Relaxed surfaces of Hf3Pd3Al2 (Cmcm)

Miller indices refer to the conventional cell with roughly a = 4.2 Å, b = 10.1 Å, c = 13.3 Å. A slab's termination, or an adsorbate's site, needn't be the most stable one. Unless it was free, the lattice is the bulk crystal's, which may come from another functional.

A (001) slab with H added as an adsorbate (12 Al, 1 H, 18 Hf and 18 Pd atoms), relaxed in r2SCAN with the first 24 atoms held:
49
Lattice="6.4438 5.228 0 -6.4438 5.228 0 0 0 26.666" pbc="T T F"
Pd 0 0.601 6.461
Pd -2.148 5.829 6.461
Pd 2.148 5.829 6.461
Al -2.148 1.918 6.897
Al 2.148 1.918 6.897
Al 0 7.146 6.897
Hf -4.296 4.231 7.376
Hf 0 4.231 7.376
Hf 4.296 4.231 7.376
Pd -2.148 3.6 8.775
Pd 2.148 3.6 8.775
Pd 0 8.828 8.775
Hf 0 1.237 8.936
Hf -2.148 6.465 8.936
Hf 2.148 6.465 8.936
Hf -4.296 4.396 10.576
Hf 0 4.396 10.576
Hf 4.296 4.396 10.576
Al -2.148 2.167 10.79
Al 2.148 2.167 10.79
Al 0 7.395 10.79
Pd 0 1.221 11.618
Pd -2.148 6.449 11.618
Pd 2.148 6.449 11.618
Pd 2.081 4.019 12.535
Pd 0.07 9.247 12.537
Pd -2.149 3.981 12.562
Al -2.146 8.357 13.203
Al -0.001 3.022 13.449
Al 2.148 8.248 13.456
Hf -4.312 6.027 13.573
Hf 0.018 6.026 13.574
Hf 4.296 6.068 13.6
Pd -2.147 6.841 15.118
Hf 2.285 3.89 15.225
Hf -0.139 9.121 15.227
Hf -2.148 3.95 15.254
Pd 0.15 1.506 15.428
Pd 1.997 6.733 15.442
Hf 4.294 6.239 16.768
Hf -3.954 6.13 16.892
Hf -0.328 6.102 16.878
Al 0.209 3.149 17.274
Al 1.946 8.415 17.254
Al -2.136 8.502 17.327
Pd 2.118 4.754 17.635
Pd 0.041 10.027 17.632
Pd -2.141 3.783 17.823
H -2.146 6.839 18.082

A (001) slab with H added as an adsorbate (12 Al, 1 H, 18 Hf and 18 Pd atoms), relaxed in r2SCAN with the first 24 atoms held:
49
Lattice="6.4438 5.228 0 -6.4438 5.228 0 0 0 26.666" pbc="T T F"
Pd 0 0.601 6.461
Pd -2.148 5.829 6.461
Pd 2.148 5.829 6.461
Al -2.148 1.918 6.897
Al 2.148 1.918 6.897
Al 0 7.146 6.897
Hf -4.296 4.231 7.376
Hf 0 4.231 7.376
Hf 4.296 4.231 7.376
Pd -2.148 3.6 8.775
Pd 2.148 3.6 8.775
Pd 0 8.828 8.775
Hf 0 1.237 8.936
Hf -2.148 6.465 8.936
Hf 2.148 6.465 8.936
Hf -4.296 4.396 10.576
Hf 0 4.396 10.576
Hf 4.296 4.396 10.576
Al -2.148 2.167 10.79
Al 2.148 2.167 10.79
Al 0 7.395 10.79
Pd 0 1.221 11.618
Pd -2.148 6.449 11.618
Pd 2.148 6.449 11.618
Pd -2.168 4.011 12.542
Pd 2.169 4.015 12.521
Pd -0.023 9.221 12.565
Al 0.004 3.084 13.308
Al -2.175 8.276 13.424
Al 2.144 8.273 13.358
Hf -4.293 6.001 13.595
Hf -0.077 6.067 13.585
Hf 4.357 6.065 13.57
Hf -2.089 3.826 15.242
Hf 2.074 4.048 15.175
Pd 0.142 1.571 15.276
Pd 2.17 6.76 15.289
Hf -0.001 9.067 15.265
Pd -2.29 6.726 15.401
Hf -0.173 6.073 16.808
Hf 4.569 6.164 16.806
Hf -4.336 5.688 16.867
Al -2.444 8.467 17.186
Al 0.562 2.98 17.438
Pd 2.185 5.105 17.631
Al 2.212 7.89 17.567
Pd -1.887 3.67 17.761
Pd -0.049 8.968 17.802
H 1.354 1.675 18.296

A (001) slab with H added as an adsorbate (12 Al, 1 H, 18 Hf and 18 Pd atoms), relaxed in r2SCAN with the first 24 atoms held:
49
Lattice="6.4438 5.228 0 -6.4438 5.228 0 0 0 26.666" pbc="T T F"
Pd 0 0.601 6.461
Pd -2.148 5.829 6.461
Pd 2.148 5.829 6.461
Al -2.148 1.918 6.897
Al 2.148 1.918 6.897
Al 0 7.146 6.897
Hf -4.296 4.231 7.376
Hf 0 4.231 7.376
Hf 4.296 4.231 7.376
Pd -2.148 3.6 8.775
Pd 2.148 3.6 8.775
Pd 0 8.828 8.775
Hf 0 1.237 8.936
Hf -2.148 6.465 8.936
Hf 2.148 6.465 8.936
Hf -4.296 4.396 10.576
Hf 0 4.396 10.576
Hf 4.296 4.396 10.576
Al -2.148 2.167 10.79
Al 2.148 2.167 10.79
Al 0 7.395 10.79
Pd 0 1.221 11.618
Pd -2.148 6.449 11.618
Pd 2.148 6.449 11.618
Pd -2.182 4.016 12.54
Pd 2.205 4.024 12.539
Pd -0.022 9.214 12.563
Al 0.016 3.125 13.277
Al -2.164 8.238 13.429
Al 2.14 8.242 13.355
Hf -4.322 5.999 13.598
Hf 4.371 6.037 13.597
Hf -0.047 6.07 13.61
Pd 0.058 1.654 15.221
Hf -2.165 3.855 15.227
Hf 2.144 3.994 15.229
Hf 0.002 9.074 15.24
Pd 2.218 6.759 15.323
Pd -2.28 6.723 15.424
Hf -4.516 5.852 16.812
Hf 4.653 6.122 16.908
Hf -0.093 6.286 16.864
Al 0.129 3.343 17.189
Al -2.364 8.432 17.25
Al 2.291 8.018 17.515
Pd 2.219 5.037 17.637
Pd -2.17 4.423 17.681
Pd 0.021 9.151 17.816
H 0.03 0.495 18.157

A (001) slab with H added as an adsorbate (12 Al, 1 H, 18 Hf and 18 Pd atoms), relaxed in r2SCAN with the first 24 atoms held:
49
Lattice="6.4438 5.228 0 -6.4438 5.228 0 0 0 26.666" pbc="T T F"
Pd 0 0.601 6.461
Pd -2.148 5.829 6.461
Pd 2.148 5.829 6.461
Al -2.148 1.918 6.897
Al 2.148 1.918 6.897
Al 0 7.146 6.897
Hf -4.296 4.231 7.376
Hf 0 4.231 7.376
Hf 4.296 4.231 7.376
Pd -2.148 3.6 8.775
Pd 2.148 3.6 8.775
Pd 0 8.828 8.775
Hf 0 1.237 8.936
Hf -2.148 6.465 8.936
Hf 2.148 6.465 8.936
Hf -4.296 4.396 10.576
Hf 0 4.396 10.576
Hf 4.296 4.396 10.576
Al -2.148 2.167 10.79
Al 2.148 2.167 10.79
Al 0 7.395 10.79
Pd 0 1.221 11.618
Pd -2.148 6.449 11.618
Pd 2.148 6.449 11.618
Pd 2.148 4.011 12.508
Pd -2.135 3.999 12.558
Pd -0.013 9.227 12.558
Al 2.148 8.284 13.345
Al 0.027 3.065 13.373
Al -2.175 8.293 13.373
Hf -4.296 6 13.603
Hf -0.085 6.067 13.578
Hf 4.381 6.067 13.578
Hf 2.148 4.116 15.153
Pd 0.153 1.515 15.347
Hf -2.099 3.785 15.252
Pd -2.301 6.743 15.347
Pd 2.148 6.78 15.277
Hf -0.049 9.013 15.252
Hf -4.296 5.572 16.849
Hf -0.242 6.055 16.816
Hf 4.538 6.055 16.816
Al 0.587 2.981 17.385
Al -2.735 8.209 17.385
Pd 2.148 5.108 17.639
Al 2.148 7.833 17.596
Pd -1.918 3.562 17.773
Pd -0.23 8.79 17.773
H 2.148 1.891 18.135

A (001) slab (12 Al, 18 Hf and 18 Pd atoms), relaxed in r2SCAN with the first 24 atoms held:
48
Lattice="6.4438 5.228 0 -6.4438 5.228 0 0 0 26.666" pbc="T T F"
Pd 0 0.601 6.461
Pd -2.148 5.829 6.461
Pd 2.148 5.829 6.461
Al -2.148 1.918 6.897
Al 2.148 1.918 6.897
Al 0 7.146 6.897
Hf -4.296 4.231 7.376
Hf 0 4.231 7.376
Hf 4.296 4.231 7.376
Pd -2.148 3.6 8.775
Pd 2.148 3.6 8.775
Pd 0 8.828 8.775
Hf 0 1.237 8.936
Hf -2.148 6.465 8.936
Hf 2.148 6.465 8.936
Hf -4.296 4.396 10.576
Hf 0 4.396 10.576
Hf 4.296 4.396 10.576
Al -2.148 2.167 10.79
Al 2.148 2.167 10.79
Al 0 7.395 10.79
Pd 0 1.221 11.618
Pd -2.148 6.449 11.618
Pd 2.148 6.449 11.618
Pd 2.146 4.018 12.53
Pd -2.145 4.001 12.559
Pd -0.006 9.228 12.558
Al 0.02 3.067 13.372
Al -2.172 8.295 13.371
Al 2.146 8.263 13.36
Hf -4.298 6.009 13.584
Hf -0.069 6.072 13.588
Hf 4.363 6.073 13.589
Hf -2.124 3.882 15.245
Hf 2.145 4.067 15.207
Hf -0.028 9.108 15.244
Pd 2.146 6.809 15.34
Pd 0.127 1.586 15.368
Pd -2.279 6.815 15.367
Hf -4.297 5.735 16.755
Hf -0.198 6.209 16.819
Hf 4.491 6.212 16.821
Al 0.256 3.283 17.234
Al 4.037 3.284 17.234
Pd 2.147 5.11 17.648
Al 2.145 7.962 17.609
Pd -2.116 3.966 17.78
Pd -0.035 9.201 17.778

A (001) slab with N added as an adsorbate (12 Al, 18 Hf, 1 N and 18 Pd atoms), relaxed in r2SCAN with the first 24 atoms held:
49
Lattice="6.4438 5.228 0 -6.4438 5.228 0 0 0 26.666" pbc="T T F"
Pd 0 0.601 6.461
Pd -2.148 5.829 6.461
Pd 2.148 5.829 6.461
Al -2.148 1.918 6.897
Al 2.148 1.918 6.897
Al 0 7.146 6.897
Hf -4.296 4.231 7.376
Hf 0 4.231 7.376
Hf 4.296 4.231 7.376
Pd -2.148 3.6 8.775
Pd 2.148 3.6 8.775
Pd 0 8.828 8.775
Hf 0 1.237 8.936
Hf -2.148 6.465 8.936
Hf 2.148 6.465 8.936
Hf -4.296 4.396 10.576
Hf 0 4.396 10.576
Hf 4.296 4.396 10.576
Al -2.148 2.167 10.79
Al 2.148 2.167 10.79
Al 0 7.395 10.79
Pd 0 1.221 11.618
Pd -2.148 6.449 11.618
Pd 2.148 6.449 11.618
Pd -0.044 9.248 12.541
Pd -2.087 4.022 12.553
Pd 2.136 3.985 12.577
Al 2.154 8.335 13.191
Al -2.126 8.268 13.439
Al -0.029 3.026 13.5
Hf -0.034 6.018 13.558
Hf 4.352 6.021 13.557
Hf -4.318 6.051 13.583
Pd 2.165 6.7 15.021
Hf 2.154 3.876 15.239
Hf -2.409 3.901 15.254
Pd -2.005 6.7 15.349
Hf 0.246 9.083 15.254
Pd -0.182 1.439 15.433
Hf -4.323 6.209 16.783
Hf 3.849 6.086 17.055
Hf 0.521 6.185 17.073
Al -0.248 3.208 17.165
Al -1.898 8.22 17.297
Pd -2.061 4.945 17.619
Al 2.226 8.553 17.6
Pd -0.041 9.925 17.643
Pd 2.164 3.648 17.81
N 2.215 6.714 18.069

A (001) slab with N added as an adsorbate (12 Al, 18 Hf, 1 N and 18 Pd atoms), relaxed in r2SCAN with the first 24 atoms held:
49
Lattice="6.4438 5.228 0 -6.4438 5.228 0 0 0 26.666" pbc="T T F"
Pd 0 0.601 6.461
Pd -2.148 5.829 6.461
Pd 2.148 5.829 6.461
Al -2.148 1.918 6.897
Al 2.148 1.918 6.897
Al 0 7.146 6.897
Hf -4.296 4.231 7.376
Hf 0 4.231 7.376
Hf 4.296 4.231 7.376
Pd -2.148 3.6 8.775
Pd 2.148 3.6 8.775
Pd 0 8.828 8.775
Hf 0 1.237 8.936
Hf -2.148 6.465 8.936
Hf 2.148 6.465 8.936
Hf -4.296 4.396 10.576
Hf 0 4.396 10.576
Hf 4.296 4.396 10.576
Al -2.148 2.167 10.79
Al 2.148 2.167 10.79
Al 0 7.395 10.79
Pd 0 1.221 11.618
Pd -2.148 6.449 11.618
Pd 2.148 6.449 11.618
Pd -2.148 4.024 12.552
Pd 2.146 3.999 12.555
Pd 0.001 9.227 12.555
Al -0.021 3.065 13.344
Al 2.168 8.293 13.344
Al -2.148 8.29 13.41
Hf 4.295 6.006 13.548
Hf -4.305 6.063 13.554
Hf 0.008 6.063 13.554
Pd -0.06 1.498 15.247
Pd 2.206 6.726 15.247
Hf -2.149 3.897 15.277
Hf 2.081 3.859 15.267
Pd -2.149 6.695 15.293
Hf 0.066 9.088 15.267
Hf 4.295 5.993 16.831
Hf -4.502 6.167 16.807
Hf 0.205 6.167 16.807
Al -0.271 3.144 17.305
Al 2.418 8.372 17.305
N -2.148 2.75 17.421
Al -2.149 7.99 17.472
Pd -2.149 5.284 17.733
Pd 2.055 3.91 17.797
Pd 0.091 9.137 17.797
